Crystal record: FrZnI3 (P63/mmc)

FrZnI3 was derived from FrMgI3 (P63/mmc; itself a constructed crystal) by replacing Mg by Zn.

The geometry is from HSE06 (480 eV cutoff) under symmetry constraints. Values from r2SCAN, the machine-learned potential PET-MAD-S 1.6+D3(BJ) and PBEsol follow a separate relaxation.

Computing times, on virtual CPUs of a shared AMD EPYC server
Method | k-points | One run
HSE06 | 3×3×4 | 50 s on 4 CPUs
PBEsol | 3×3×4 | 39 s on 1 CPU
r2SCAN | 3×3×4 | 44 s on 1 CPU
PET-MAD-S 1.6+D3(BJ) | n/a | under 1 s on 1 CPU
One run is the wall time to compute the 10-atom cell from scratch, at fixed geometry with those k-points, plus any analysis of its bands, orbitals and charges, which differs between methods.

Spin-orbit coupling is left out of the properties listed below, though the crystal holds I. The formation energy's elemental references include the I2 molecule.

The crystal is hexagonal (P63/mmc). Its primitive cell in extended XYZ format, in Å:
10
Lattice="8.3505 0 0 -4.1753 7.2318 0 0 0 6.9946" pbc="T T T"
Zn 0 0 0
Zn 0 0 3.497
I 4.175 4.966 1.749
I 0 2.265 5.246
I -2.213 6.099 5.246
I 6.389 1.133 1.749
I 1.962 1.133 1.749
I 2.213 6.099 5.246
Fr 0 4.821 1.749
Fr 4.175 2.411 5.246

Zn has 6 I at 2.86 Å.

Property | HSE06 | r2SCAN | PET-MAD-S 1.6+D3(BJ) | PBEsol
Band gap (eV) | 2.90 | 2.25 | n/a | 1.74
Formation energy (eV/atom) | −1.113 | −1.203 | −1.316 | −1.075
Volume per atom (Å³) | 42.24 | 41.34 | 38.67 | 38.73
Bulk modulus (GPa) | n/a | n/a | 17 | 13
Harmonic-mean electron mass (m_e) | n/a | 0.746 | n/a | 0.545
Mean electronic permittivity | n/a | n/a | n/a | 4.49
Shear modulus (GPa) | n/a | n/a | 8 | 4

In HSE06 the gap is indirect.

At 0 K, HSE06 finds no imaginary vibration at the zone centre, though PBEsol finds a vibration that is very soft or unstable.